Relaxed structures from a DFT study of an adatom of Ag on free-standing monolayer h-BN

They can include metastable forms and reference structures, such as a clean host or a free molecule. Learned potentials proposed many of the starting structures, and made any amorphous part.

A slab (AgB81N81, charge +1), relaxed in HSE06:
163
Lattice="22.4557 0 0 -11.2278 19.4472 0 0 0 16" pbc="T T F"
B 2.508 0.001 0.041
B 4.997 0.001 0.019
B 7.488 0.001 0.01
B 9.98 0.001 0.008
B 12.472 0.001 0.009
B 14.963 0.001 0.016
B 17.452 0.001 0.038
N 4.992 1.442 0.028
N 7.486 1.441 0.016
N 9.98 1.441 0.012
N 12.475 1.441 0.012
N 14.969 1.442 0.021
B 3.754 2.166 0.045
B 6.244 2.163 0.023
B 8.735 2.163 0.015
B 11.226 2.163 0.012
B 13.717 2.163 0.016
B 16.207 2.166 0.035
N 3.745 3.603 0.047
N 6.239 3.602 0.029
N 8.733 3.602 0.02
N 11.227 3.602 0.016
N 13.721 3.602 0.018
N 16.216 3.603 0.034
B -2.502 4.333 0.039
B 0.007 4.333 0.044
B 2.505 4.329 0.048
B 4.997 4.326 0.036
B 7.489 4.324 0.025
B 9.98 4.323 0.019
B 12.472 4.324 0.016
B 14.964 4.326 0.021
B 17.455 4.329 0.035
N -2.496 5.762 0.021
N 0.001 5.763 0.027
N 2.497 5.763 0.036
N 4.992 5.763 0.035
N 7.486 5.763 0.029
N 9.98 5.762 0.022
N 12.474 5.763 0.017
N 14.969 5.763 0.017
N 17.464 5.763 0.02
B -3.747 6.488 0.015
B -1.248 6.488 0.017
B 1.252 6.488 0.027
B 3.748 6.486 0.033
B 6.241 6.484 0.031
B 8.734 6.483 0.025
B 11.227 6.483 0.019
B 13.719 6.484 0.015
B 16.213 6.486 0.014
N -3.744 7.923 0.008
N -1.248 7.922 0.011
N 1.249 7.923 0.022
N 3.744 7.923 0.03
N 6.239 7.923 0.032
N 8.733 7.923 0.027
N 11.228 7.923 0.02
N 13.722 7.923 0.013
N 16.217 7.923 0.009
B -4.993 8.645 0.006
B -2.496 8.646 0.007
B 0.001 8.646 0.014
B 2.498 8.645 0.025
B 4.993 8.644 0.03
B 7.487 8.642 0.03
B 9.98 8.642 0.024
B 12.474 8.642 0.016
B 14.968 8.644 0.009
N -4.991 10.083 0.004
N -2.495 10.083 0.006
N 0 10.083 0.013
N 2.496 10.083 0.023
N 4.991 10.083 0.03
N 7.486 10.083 0.03
N 9.98 10.083 0.025
N 12.475 10.083 0.016
N 14.97 10.083 0.008
B -6.239 10.803 0.004
B -3.743 10.805 0.003
B -1.248 10.805 0.008
B 1.248 10.805 0.017
B 3.744 10.803 0.025
B 6.238 10.802 0.029
B 8.733 10.8 0.028
B 11.228 10.8 0.021
B 13.722 10.802 0.01
N -6.238 12.244 0.003
N -3.743 12.244 0.002
N -1.248 12.244 0.007
N 1.248 12.244 0.015
N 3.743 12.244 0.023
N 6.238 12.243 0.028
N 8.733 12.243 0.031
N 11.228 12.243 0.024
N 13.723 12.243 0.011
B -7.485 12.962 0.005
B -4.99 12.964 0.001
B -2.495 12.965 0.003
B 0 12.965 0.009
B 2.495 12.964 0.017
B 4.99 12.962 0.024
B 7.485 12.958 0.03
B 9.98 12.957 0.031
B 12.476 12.958 0.018
N -7.486 14.405 0.006
N -4.991 14.405 0
N -2.495 14.405 0.002
N 0 14.405 0.007
N 2.496 14.405 0.013
N 4.991 14.404 0.021
N 7.485 14.403 0.032
N 9.98 14.403 0.042
N 12.475 14.403 0.023
B -8.731 15.119 0.015
B -6.236 15.123 0.002
B -3.742 15.125 0
B -1.248 15.126 0.003
B 1.247 15.125 0.008
B 3.741 15.123 0.014
B 6.235 15.119 0.025
B 8.731 15.113 0.044
B 11.229 15.113 0.04
N -8.733 16.565 0.02
N -6.238 16.567 0.004
N -3.743 16.567 0.002
N -1.248 16.567 0.004
N 1.248 16.567 0.007
N 3.743 16.566 0.011
N 6.238 16.565 0.026
B -9.974 17.275 0.04
B -7.481 17.284 0.012
B -4.988 17.286 0.004
B -2.494 17.287 0.003
B -0.001 17.287 0.005
B 2.492 17.286 0.008
B 4.986 17.284 0.016
B 7.479 17.275 0.042
N -7.484 18.728 0.022
N -4.99 18.728 0.01
N -2.495 18.728 0.007
N 0 18.728 0.007
N 2.495 18.728 0.01
N 4.989 18.728 0.021
N 7.482 18.725 0.049
N 2.498 1.442 0.067
N 17.463 1.442 0.06
B -1.248 2.184 0.089
B 1.269 2.173 0.096
B 18.691 2.173 0.089
N -1.247 3.605 0.05
N 1.25 3.603 0.069
N 18.711 3.603 0.06
N 8.733 16.563 0.066
N 11.228 16.563 0.064
B 9.98 17.261 0.094
N -9.977 18.725 0.05
B -11.207 19.436 0.09
B 8.712 19.436 0.088
N 0.002 1.442 0.161
N 19.958 1.442 0.157
N 9.98 18.724 0.161
Ag 21.208 0.712 2.313

A slab (AgB81N81, charge +1), relaxed in HSE06:
163
Lattice="22.4557 0 0 -11.2278 19.4472 0 0 0 16" pbc="T T F"
B 4.997 0.003 6.734
B 7.488 0.002 6.687
B 9.98 0.001 6.675
B 12.472 0.002 6.697
B 14.963 0.003 6.749
N 4.991 1.442 6.728
N 7.486 1.441 6.683
N 9.98 1.441 6.672
N 12.475 1.441 6.693
N 14.969 1.442 6.743
B 6.242 2.163 6.697
B 8.734 2.162 6.671
B 11.226 2.162 6.676
B 13.718 2.164 6.709
N 3.744 3.602 6.729
N 6.239 3.602 6.687
N 8.733 3.602 6.665
N 11.227 3.602 6.67
N 13.722 3.602 6.698
N 16.216 3.602 6.743
B 2.501 4.326 6.737
B 4.995 4.324 6.697
B 7.488 4.323 6.669
B 9.98 4.323 6.662
B 12.473 4.323 6.677
B 14.966 4.324 6.709
B 17.459 4.327 6.748
N -2.496 5.761 6.739
N 0 5.761 6.735
N 2.496 5.762 6.711
N 4.991 5.762 6.683
N 7.486 5.762 6.664
N 9.98 5.762 6.659
N 12.475 5.762 6.67
N 14.969 5.762 6.693
N 17.464 5.762 6.72
B -3.745 6.485 6.715
B -1.248 6.485 6.722
B 1.25 6.485 6.71
B 3.745 6.484 6.688
B 6.24 6.483 6.669
B 8.733 6.482 6.66
B 11.227 6.482 6.663
B 13.721 6.483 6.677
B 16.215 6.484 6.697
N -3.743 7.922 6.692
N -1.248 7.921 6.694
N 1.248 7.922 6.688
N 3.743 7.923 6.677
N 6.238 7.923 6.668
N 8.733 7.923 6.665
N 11.228 7.922 6.667
N 13.722 7.923 6.673
N 16.217 7.923 6.683
B -4.991 8.644 6.681
B -2.496 8.644 6.684
B 0 8.644 6.683
B 2.496 8.644 6.677
B 4.991 8.643 6.672
B 7.486 8.641 6.67
B 9.98 8.641 6.671
B 12.475 8.641 6.673
B 14.969 8.643 6.676
N -4.991 10.083 6.673
N -2.495 10.083 6.67
N 0 10.083 6.67
N 2.496 10.083 6.672
N 4.991 10.083 6.678
N 7.486 10.083 6.685
N 9.98 10.083 6.689
N 12.475 10.083 6.685
N 14.97 10.083 6.679
B -6.238 10.803 6.677
B -3.743 10.804 6.668
B -1.248 10.804 6.666
B 1.248 10.804 6.669
B 3.743 10.803 6.678
B 6.238 10.801 6.69
B 8.733 10.799 6.699
B 11.228 10.799 6.699
B 13.723 10.801 6.689
N -6.239 12.245 6.685
N -3.743 12.245 6.667
N -1.248 12.245 6.662
N 1.248 12.245 6.67
N 3.744 12.245 6.689
N 6.238 12.244 6.713
N 8.733 12.243 6.732
N 11.228 12.243 6.73
N 13.722 12.244 6.709
B -7.484 12.962 6.706
B -4.99 12.964 6.679
B -2.495 12.965 6.664
B 0 12.965 6.666
B 2.495 12.964 6.683
B 4.989 12.962 6.711
B 7.484 12.957 6.74
B 12.476 12.957 6.736
N -7.487 14.406 6.729
N -4.991 14.406 6.688
N -2.496 14.406 6.667
N 0 14.406 6.67
N 2.496 14.406 6.695
N 4.992 14.406 6.737
B -6.236 15.124 6.714
B -3.742 15.126 6.678
B -1.248 15.126 6.668
B 1.247 15.126 6.685
B 3.74 15.124 6.723
N -6.239 16.567 6.728
N -3.743 16.567 6.684
N -1.248 16.567 6.673
N 1.248 16.567 6.692
N 3.744 16.567 6.74
B -4.987 17.287 6.705
B -2.494 17.287 6.676
B -0.001 17.287 6.681
B 2.492 17.287 6.716
N -4.99 18.728 6.708
N -2.495 18.728 6.677
N 0 18.728 6.682
N 2.495 18.728 6.72
B 2.51 0.006 6.817
B 17.45 0.006 6.83
N 2.497 1.442 6.804
N 17.463 1.442 6.818
B 1.26 2.171 6.82
B 3.751 2.166 6.751
B 16.209 2.166 6.766
B 18.701 2.171 6.83
N -1.248 3.6 6.81
N 1.249 3.602 6.779
N 18.711 3.602 6.788
B -2.498 4.327 6.778
B 0.003 4.327 6.774
B 9.98 12.955 6.753
N 7.486 14.404 6.782
N 9.98 14.403 6.806
N 12.475 14.404 6.776
B -8.73 15.12 6.767
B 6.234 15.12 6.776
B 8.73 15.11 6.822
B 11.23 15.11 6.819
N -8.734 16.567 6.801
N 6.238 16.567 6.812
B -7.479 17.286 6.767
B 4.983 17.286 6.779
N -7.484 18.728 6.774
N 4.989 18.728 6.789
B 0.03 0.017 6.94
B 19.931 0.017 6.945
N 0.002 1.443 6.892
N 19.958 1.443 6.898
B -1.247 2.173 6.864
N 8.732 16.563 6.894
N 11.229 16.563 6.89
B -9.97 17.28 6.857
B 7.475 17.28 6.865
B 9.98 17.252 6.941
N -9.977 18.728 6.889
N 7.482 18.728 6.899
N 9.981 18.727 7.104
Ag 9.979 18.729 9.341

A slab (AgB81N81, net moment 1 μB), relaxed in HSE06:
163
Lattice="22.4557 0 0 -11.2278 19.4472 0 0 0 16" pbc="T T F"
N 0.005 1.432 6.148
N 2.5 1.432 6.134
N 4.996 1.432 6.12
N 7.491 1.432 6.114
N 9.986 1.432 6.119
N 12.481 1.432 6.132
N 14.976 1.432 6.148
B 1.253 2.152 6.145
B 3.748 2.152 6.13
B 6.243 2.152 6.119
B 8.738 2.152 6.117
B 11.233 2.152 6.126
B 13.728 2.152 6.141
N 3.748 3.593 6.135
N 6.243 3.593 6.123
N 8.738 3.593 6.12
N 11.233 3.593 6.128
N 13.728 3.593 6.142
B 2.501 4.313 6.145
B 4.996 4.313 6.131
B 7.491 4.313 6.122
B 9.986 4.313 6.124
B 12.481 4.313 6.135
B 14.976 4.313 6.149
N 2.501 5.753 6.149
N 4.996 5.753 6.135
N 7.491 5.753 6.125
N 9.986 5.753 6.125
N 12.481 5.753 6.134
N 14.976 5.753 6.147
B 3.748 6.474 6.142
B 6.243 6.474 6.13
B 8.738 6.474 6.125
B 11.233 6.474 6.128
B 13.728 6.474 6.139
N 3.748 7.914 6.143
N 6.243 7.914 6.132
N 8.738 7.914 6.125
N 11.233 7.914 6.126
N 13.728 7.914 6.134
N 16.223 7.914 6.145
B -4.985 8.635 6.146
B 2.501 8.635 6.147
B 4.996 8.635 6.137
B 7.491 8.635 6.128
B 9.986 8.634 6.125
B 12.481 8.635 6.128
B 14.976 8.635 6.136
N -4.985 10.075 6.138
N -2.49 10.075 6.145
N 0.005 10.075 6.148
N 2.5 10.075 6.144
N 4.996 10.075 6.137
N 7.491 10.075 6.128
N 9.986 10.075 6.123
N 12.481 10.075 6.124
N 14.976 10.075 6.129
B -6.232 10.795 6.129
B -3.737 10.795 6.137
B -1.242 10.795 6.143
B 1.253 10.795 6.144
B 3.748 10.795 6.14
B 6.243 10.795 6.133
B 8.738 10.795 6.126
B 11.233 10.795 6.122
B 13.728 10.795 6.123
N -6.232 12.236 6.121
N -3.737 12.236 6.127
N -1.242 12.236 6.134
N 1.253 12.236 6.139
N 3.748 12.236 6.138
N 6.243 12.236 6.133
N 8.738 12.236 6.126
N 11.233 12.236 6.12
N 13.728 12.236 6.118
B -7.48 12.956 6.117
B -4.985 12.956 6.12
B -2.49 12.956 6.127
B 0.005 12.956 6.134
B 2.5 12.956 6.137
B 4.996 12.956 6.136
B 7.491 12.956 6.131
B 9.986 12.956 6.124
B 12.481 12.956 6.118
N -7.48 14.397 6.112
N -4.985 14.397 6.113
N -2.49 14.397 6.119
N 0.005 14.397 6.128
N 2.5 14.397 6.135
N 4.996 14.397 6.137
N 7.491 14.397 6.133
N 9.986 14.397 6.126
N 12.481 14.397 6.117
B -8.727 15.117 6.115
B -6.232 15.117 6.111
B -3.737 15.117 6.114
B -1.242 15.117 6.121
B 1.253 15.117 6.131
B 3.748 15.117 6.137
B 6.243 15.117 6.137
B 8.738 15.117 6.132
B 11.233 15.117 6.123
N -8.727 16.557 6.116
N -6.232 16.557 6.109
N -3.737 16.557 6.11
N -1.242 16.557 6.117
N 1.253 16.557 6.129
N 3.748 16.557 6.139
N 6.243 16.557 6.142
N 8.738 16.557 6.137
N 11.233 16.557 6.127
B -9.975 17.278 6.125
B -7.48 17.278 6.114
B -4.985 17.278 6.109
B -2.49 17.278 6.112
B 0.005 17.278 6.123
B 2.5 17.278 6.135
B 4.996 17.278 6.143
B 7.491 17.278 6.143
B 9.986 17.278 6.136
N -9.975 18.718 6.131
N -7.48 18.718 6.117
N -4.985 18.718 6.11
N -2.49 18.718 6.112
N 0.005 18.718 6.123
N 2.5 18.718 6.137
N 4.996 18.718 6.148
N 9.986 18.718 6.144
B -11.222 19.438 6.141
B -8.727 19.438 6.127
B -6.232 19.439 6.115
B -3.737 19.439 6.111
B -1.242 19.439 6.117
B 1.253 19.438 6.131
B 3.748 19.438 6.144
N 17.471 1.432 6.158
N 19.966 1.432 6.158
B -1.242 2.152 6.157
B 16.223 2.152 6.155
B 18.718 2.152 6.161
N -1.242 3.593 6.161
N 1.253 3.593 6.151
N 16.223 3.593 6.157
N 18.718 3.593 6.164
B -2.49 4.313 6.164
B 0.006 4.313 6.158
B 17.471 4.313 6.161
N -2.49 5.753 6.164
N 0.005 5.754 6.16
N 17.471 5.753 6.159
B -3.737 6.474 6.16
B -1.242 6.474 6.162
B 1.253 6.474 6.155
B 16.223 6.474 6.151
N -3.737 7.914 6.155
N -1.242 7.914 6.158
N 1.253 7.914 6.153
B -2.49 8.635 6.153
B 0.005 8.635 6.153
N 7.491 18.718 6.15
B 6.243 19.438 6.152
B 8.738 19.438 6.151
Ag -0.842 2.85 9.891

A slab (AgB81N81, net moment 1 μB), relaxed in HSE06:
163
Lattice="22.4557 0 0 -11.2278 19.4472 0 0 0 16" pbc="T T F"
B -0.003 0.009 6.123
B 2.493 0.009 6.128
B 4.988 0.009 6.145
B 19.958 0.009 6.133
N -0.003 1.449 6.125
N 2.492 1.449 6.13
N 4.988 1.449 6.147
N 19.958 1.449 6.134
B -1.25 2.169 6.132
B 1.245 2.17 6.13
B 3.74 2.17 6.14
B 18.71 2.169 6.146
N -1.25 3.61 6.14
N 1.245 3.61 6.138
N 3.74 3.61 6.148
B -0.003 4.33 6.144
B 2.492 4.33 6.147
B -8.735 15.134 6.148
B 11.225 15.134 6.143
N -8.735 16.575 6.136
N 8.73 16.575 6.14
N 11.225 16.574 6.131
B -9.983 17.295 6.129
B -7.488 17.295 6.141
B 7.482 17.295 6.146
B 9.977 17.295 6.131
N -9.983 18.736 6.122
N -7.488 18.736 6.135
N 7.482 18.735 6.141
N 9.978 18.735 6.126
B 7.483 0.009 6.166
B 9.978 0.009 6.18
B 12.473 0.009 6.182
B 14.968 0.009 6.17
B 17.463 0.009 6.151
N 7.483 1.449 6.167
N 9.978 1.449 6.181
N 12.473 1.449 6.183
N 14.968 1.449 6.171
N 17.463 1.449 6.152
B 6.235 2.169 6.159
B 8.73 2.169 6.177
B 11.225 2.169 6.184
B 13.72 2.169 6.179
B 16.215 2.169 6.164
N 6.235 3.61 6.165
N 8.73 3.61 6.18
N 11.225 3.61 6.188
N 13.72 3.61 6.183
N 16.215 3.61 6.169
N 18.71 3.61 6.152
B -2.498 4.33 6.151
B 4.987 4.33 6.16
B 7.483 4.33 6.176
B 9.978 4.33 6.187
B 12.473 4.33 6.188
B 14.968 4.33 6.179
B 17.463 4.33 6.165
N -2.498 5.771 6.161
N -0.003 5.771 6.156
N 2.492 5.771 6.159
N 4.987 5.771 6.169
N 7.482 5.771 6.181
N 9.978 5.771 6.19
N 12.473 5.771 6.192
N 14.968 5.771 6.185
N 17.463 5.771 6.173
B -3.745 6.491 6.172
B -1.25 6.491 6.164
B 1.245 6.491 6.163
B 3.74 6.491 6.168
B 6.235 6.491 6.178
B 8.73 6.491 6.187
B 11.225 6.491 6.192
B 13.72 6.491 6.19
B 16.215 6.491 6.182
N -3.745 7.931 6.18
N -1.25 7.931 6.175
N 1.245 7.931 6.174
N 3.74 7.931 6.177
N 6.235 7.931 6.183
N 8.73 7.931 6.189
N 11.225 7.931 6.192
N 13.72 7.931 6.191
N 16.215 7.931 6.186
B -4.993 8.652 6.185
B -2.498 8.652 6.181
B -0.003 8.652 6.179
B 2.492 8.652 6.179
B 4.987 8.652 6.182
B 7.482 8.652 6.186
B 9.978 8.652 6.189
B 12.473 8.652 6.19
B 14.968 8.652 6.188
N -4.993 10.092 6.187
N -2.498 10.092 6.188
N -0.003 10.092 6.188
N 2.492 10.092 6.186
N 4.987 10.092 6.185
N 7.483 10.092 6.185
N 9.978 10.092 6.184
N 12.473 10.092 6.185
N 14.968 10.092 6.186
B -6.24 10.813 6.185
B -3.745 10.813 6.188
B -1.25 10.813 6.19
B 1.245 10.813 6.189
B 3.74 10.813 6.187
B 6.235 10.813 6.183
B 8.73 10.813 6.181
B 11.225 10.813 6.18
B 13.72 10.813 6.182
N -6.24 12.253 6.179
N -3.745 12.253 6.187
N -1.25 12.253 6.192
N 1.245 12.253 6.192
N 3.74 12.253 6.187
N 6.235 12.253 6.179
N 8.73 12.253 6.172
N 11.225 12.253 6.169
N 13.72 12.253 6.172
B -7.488 12.973 6.17
B -4.993 12.973 6.18
B -2.498 12.973 6.189
B -0.003 12.973 6.193
B 2.492 12.973 6.189
B 4.987 12.973 6.181
B 7.483 12.973 6.171
B 9.978 12.973 6.164
B 12.473 12.973 6.164
N -7.488 14.414 6.159
N -4.993 14.414 6.174
N -2.498 14.414 6.186
N -0.003 14.414 6.192
N 2.492 14.414 6.187
N 4.987 14.414 6.176
N 7.483 14.414 6.162
N 9.978 14.414 6.151
N 12.473 14.414 6.15
B -6.24 15.134 6.162
B -3.745 15.134 6.178
B -1.25 15.134 6.188
B 1.245 15.134 6.189
B 3.74 15.134 6.179
B 6.235 15.134 6.165
B 8.73 15.134 6.151
N -6.24 16.575 6.153
N -3.745 16.575 6.172
N -1.25 16.575 6.185
N 1.245 16.575 6.186
N 3.74 16.575 6.175
N 6.235 16.575 6.157
B -4.993 17.295 6.16
B -2.498 17.295 6.177
B -0.003 17.295 6.185
B 2.492 17.295 6.18
B 4.987 17.295 6.164
N -4.993 18.736 6.156
N -2.498 18.736 6.175
N -0.003 18.736 6.183
N 2.492 18.736 6.178
N 4.987 18.735 6.161
Ag 11.57 17.905 9.878

A slab (AgB81N81, charge -1), relaxed in r2SCAN+rVV10:
163
Lattice="22.4948 0 0 -11.2474 19.4811 0 0 0 16" pbc="T T F"
B 4.993 -0.002 6.616
B 7.495 -0.001 6.646
B 17.502 -0.002 6.624
N 2.499 1.443 6.594
N 4.998 1.442 6.622
N 7.498 1.442 6.647
N 17.496 1.442 6.63
N 19.996 1.443 6.6
N 0 1.45 6.566
B -1.243 2.159 6.593
B 1.243 2.159 6.59
B 3.74 2.159 6.619
B 6.243 2.162 6.641
B 16.252 2.162 6.647
B 18.755 2.159 6.626
N -1.25 3.61 6.598
N 1.25 3.61 6.595
N 3.748 3.608 6.624
N 6.248 3.607 6.646
N 18.747 3.608 6.63
B -2.495 4.325 6.625
B 0 4.325 6.611
B 2.495 4.325 6.621
B 4.994 4.326 6.642
B 17.501 4.326 6.647
N -2.499 5.774 6.638
N 0 5.774 6.628
N 2.499 5.774 6.634
N 4.998 5.772 6.648
B -1.248 6.491 6.64
B 1.248 6.491 6.639
B 3.746 6.492 6.648
N 8.747 12.267 6.646
N 11.247 12.267 6.644
N 13.747 12.267 6.645
B -7.499 12.991 6.644
B 7.499 12.991 6.645
B 9.998 12.994 6.638
B 12.497 12.994 6.638
N -7.497 14.43 6.628
N -4.998 14.43 6.647
N 4.997 14.43 6.65
N 7.497 14.43 6.631
N 9.997 14.431 6.62
N 12.497 14.431 6.619
B -8.749 15.158 6.614
B -6.25 15.154 6.633
B 6.25 15.154 6.637
B 8.749 15.158 6.617
B 11.247 15.162 6.615
N -8.746 16.594 6.586
N -6.247 16.594 6.62
N -3.748 16.594 6.648
N 6.247 16.594 6.626
N 8.746 16.594 6.59
N 11.247 16.596 6.589
B -9.999 17.325 6.582
B -7.502 17.319 6.602
B -5.002 17.317 6.634
B 5.001 17.317 6.639
B 7.502 17.319 6.608
B 9.999 17.325 6.585
N -9.991 18.756 6.558
N -7.496 18.759 6.587
N -4.998 18.759 6.63
N 4.998 18.759 6.637
N 7.496 18.759 6.595
N 9.991 18.756 6.562
B -8.756 19.478 6.584
B 8.756 19.478 6.591
B 0 0 6.726
B 9.997 -0.001 6.662
B 12.498 -0.001 6.663
B 15 -0.001 6.651
N 9.998 1.442 6.662
N 12.497 1.442 6.664
N 14.997 1.442 6.653
B 8.745 2.163 6.658
B 11.247 2.163 6.666
B 13.749 2.163 6.662
N 8.747 3.607 6.661
N 11.247 3.607 6.667
N 13.747 3.607 6.664
N 16.247 3.607 6.652
B 7.495 4.327 6.658
B 9.997 4.328 6.667
B 12.498 4.328 6.668
B 15 4.327 6.662
N 7.498 5.772 6.661
N 9.997 5.772 6.668
N 12.497 5.772 6.669
N 14.997 5.772 6.664
N 17.497 5.772 6.653
B -3.746 6.492 6.651
B 6.246 6.492 6.658
B 8.746 6.493 6.666
B 11.247 6.494 6.669
B 13.748 6.493 6.668
B 16.249 6.492 6.661
N -3.749 7.938 6.657
N -1.25 7.938 6.651
N 1.25 7.938 6.65
N 3.749 7.938 6.655
N 6.248 7.937 6.661
N 8.748 7.937 6.665
N 11.247 7.937 6.667
N 13.747 7.937 6.666
N 16.247 7.937 6.663
B -4.997 8.658 6.662
B -2.498 8.657 6.658
B 0 8.657 6.656
B 2.498 8.657 6.657
B 4.997 8.658 6.66
B 7.497 8.659 6.663
B 9.997 8.66 6.665
B 12.498 8.66 6.666
B 14.998 8.659 6.665
N -4.998 10.102 6.662
N -2.499 10.102 6.663
N 0 10.102 6.663
N 2.499 10.102 6.662
N 4.998 10.102 6.662
N 7.498 10.102 6.66
N 9.997 10.102 6.659
N 12.497 10.102 6.66
N 14.997 10.102 6.661
B -6.248 10.824 6.66
B -3.749 10.823 6.664
B -1.25 10.823 6.665
B 1.249 10.823 6.665
B 3.749 10.823 6.663
B 6.248 10.824 6.66
B 8.748 10.826 6.657
B 11.247 10.827 6.656
B 13.747 10.826 6.657
N -6.248 12.266 6.653
N -3.748 12.266 6.662
N -1.249 12.266 6.667
N 1.249 12.266 6.667
N 3.748 12.266 6.662
N 6.248 12.266 6.654
B -4.999 12.989 6.655
B -2.5 12.988 6.665
B 0 12.987 6.668
B 2.499 12.988 6.665
B 4.999 12.989 6.657
N -2.499 14.43 6.662
N 0 14.43 6.667
N 2.499 14.43 6.663
B -3.75 15.153 6.653
B -1.25 15.152 6.665
B 1.25 15.152 6.666
B 3.75 15.152 6.656
N -1.249 16.594 6.663
N 1.249 16.594 6.664
N 3.748 16.594 6.652
B -2.501 17.316 6.656
B 0 17.316 6.665
B 2.501 17.316 6.659
N -2.499 18.759 6.655
N 0 18.759 6.664
N 2.499 18.759 6.658
Ag -11.239 19.462 9.442

A slab (AgB81N81, charge -1), relaxed in HSE06:
163
Lattice="22.4557 0 0 -11.2278 19.4472 0 0 0 16" pbc="T T F"
B 0 0 6.206
B 2.489 -0.001 6.219
B 9.98 -0.001 6.248
B 12.477 -0.001 6.235
B 14.974 -0.001 6.224
B 17.471 -0.001 6.213
B 19.967 -0.001 6.193
N 0.001 1.442 6.165
N 2.495 1.44 6.215
N 9.98 1.44 6.248
N 12.476 1.44 6.233
N 14.971 1.44 6.221
N 17.466 1.44 6.209
N 19.961 1.44 6.186
B -1.243 2.156 6.199
B 1.244 2.155 6.214
B 3.736 2.157 6.247
B 11.228 2.16 6.243
B 13.725 2.159 6.23
B 16.223 2.158 6.22
B 18.72 2.157 6.21
N -1.247 3.601 6.213
N 1.248 3.601 6.228
N 11.228 3.601 6.246
N 13.724 3.601 6.233
N 16.219 3.601 6.224
N 18.714 3.601 6.217
B -2.491 4.317 6.227
B 0 4.316 6.235
B 12.477 4.321 6.243
B 14.974 4.32 6.233
B 17.47 4.319 6.228
N -2.494 5.762 6.239
N 0 5.762 6.248
N 12.476 5.762 6.249
N 14.971 5.762 6.24
N 17.467 5.762 6.237
B -3.74 6.48 6.245
B 16.221 6.481 6.245
N 2.495 14.405 6.25
N 7.485 14.406 6.25
N 9.98 14.406 6.248
B 1.248 15.125 6.248
B 3.744 15.126 6.246
B 6.24 15.128 6.245
B 8.735 15.131 6.243
B 11.228 15.133 6.244
N -8.732 16.566 6.234
N -1.247 16.566 6.25
N 1.248 16.566 6.24
N 3.743 16.566 6.235
N 6.238 16.566 6.229
N 8.733 16.566 6.216
N 11.228 16.566 6.211
B -9.982 17.292 6.218
B -7.489 17.289 6.247
B 0 17.286 6.244
B 2.497 17.286 6.236
B 4.993 17.287 6.229
B 7.49 17.289 6.22
B 9.983 17.292 6.207
N -9.979 18.726 6.174
N -7.485 18.727 6.233
N 0 18.726 6.24
N 2.495 18.726 6.229
N 4.99 18.726 6.219
N 7.486 18.726 6.2
N 9.98 18.726 6.161
B 4.985 -0.001 6.252
B 7.482 -0.001 6.258
N 4.99 1.44 6.251
N 7.485 1.44 6.258
B 6.233 2.158 6.261
B 8.731 2.159 6.257
N 3.742 3.601 6.254
N 6.237 3.601 6.265
N 8.733 3.601 6.259
B 2.491 4.317 6.254
B 4.986 4.319 6.267
B 7.483 4.32 6.267
B 9.98 4.32 6.257
N 2.495 5.762 6.263
N 4.99 5.762 6.273
N 7.485 5.762 6.271
N 9.98 5.762 6.261
B -1.246 6.479 6.251
B 1.247 6.479 6.262
B 3.74 6.48 6.274
B 6.235 6.481 6.277
B 8.732 6.482 6.271
B 11.228 6.482 6.26
B 13.725 6.482 6.25
N -3.742 7.923 6.253
N -1.247 7.923 6.258
N 1.248 7.923 6.267
N 3.742 7.923 6.276
N 6.237 7.923 6.279
N 8.733 7.923 6.274
N 11.228 7.923 6.265
N 13.723 7.923 6.257
N 16.219 7.923 6.253
B -4.989 8.643 6.257
B -2.494 8.642 6.259
B 0 8.642 6.265
B 2.494 8.642 6.273
B 4.989 8.643 6.279
B 7.484 8.644 6.278
B 9.98 8.644 6.273
B 12.476 8.644 6.265
B 14.972 8.644 6.26
N -4.989 10.084 6.262
N -2.494 10.084 6.261
N 0 10.084 6.265
N 2.495 10.084 6.271
N 4.99 10.084 6.276
N 7.485 10.084 6.277
N 9.98 10.084 6.274
N 12.476 10.084 6.269
N 14.971 10.084 6.265
B -6.237 10.805 6.266
B -3.742 10.804 6.264
B -1.247 10.803 6.264
B 1.248 10.803 6.267
B 3.742 10.804 6.272
B 6.238 10.805 6.275
B 8.733 10.807 6.275
B 11.228 10.807 6.272
B 13.723 10.807 6.269
N -6.237 12.245 6.268
N -3.742 12.245 6.264
N -1.247 12.244 6.261
N 1.248 12.244 6.261
N 3.742 12.245 6.264
N 6.237 12.245 6.268
N 8.733 12.245 6.268
N 11.228 12.245 6.268
N 13.723 12.245 6.269
B -7.486 12.968 6.269
B -4.99 12.966 6.267
B -2.495 12.965 6.262
B 0 12.965 6.259
B 2.496 12.965 6.259
B 4.991 12.966 6.262
B 7.486 12.968 6.264
B 9.981 12.97 6.265
B 12.475 12.97 6.267
N -7.485 14.406 6.263
N -4.989 14.405 6.265
N -2.494 14.405 6.259
N 0 14.405 6.252
N 4.99 14.405 6.25
N 12.476 14.406 6.253
B -8.734 15.131 6.255
B -6.239 15.128 6.264
B -3.744 15.126 6.262
B -1.248 15.125 6.255
N -6.237 16.566 6.257
N -3.742 16.566 6.259
B -4.993 17.287 6.26
B -2.496 17.286 6.255
N -4.99 18.726 6.256
N -2.495 18.726 6.253
Ag 22.435 0.004 9.839
